Relaxed structures from a DFT study of a free-standing 0.44 nm diameter [111] nanowire of RhAl (Pm-3m); 6 atoms per repeat

They can include metastable forms, forms that only their symmetry keeps from distorting, and reference structures, such as a clean host or a free molecule. Many lattices were held, and may come from another functional.

A wire (3 Al and 3 Rh atoms), relaxed in PBEsol:
6
Lattice="5.157 0 0 0 13.8 0 0 -6.9 11.9512" pbc="T F F"
Al 2.579 3.45 4.609
Rh 0 3.45 4.751
Rh 1.719 2.389 6.588
Rh 3.438 4.511 6.588
Al 4.297 2.266 6.659
Al 0.86 4.634 6.659

A wire (3 Al and 3 Rh atoms), relaxed in r2SCAN:
6
Lattice="5.157 0 0 0 13.8 0 0 -6.9 11.9512" pbc="T F F"
Al 2.579 3.45 4.645
Rh 0 3.45 4.717
Al 4.296 2.298 6.641
Rh 1.719 2.36 6.605
Rh 3.438 4.54 6.605
Al 0.861 4.602 6.641

A wire (3 Al and 3 Rh atoms, net moment 0.7 μB), relaxed in r2SCAN:
6
Lattice="5.157 0 0 0 13.8 0 0 -6.9 11.9512" pbc="T F F"
Al 2.579 3.45 4.645
Rh 0 3.45 4.717
Al 4.296 2.298 6.641
Rh 1.719 2.36 6.605
Rh 3.438 4.54 6.605
Al 0.861 4.602 6.641
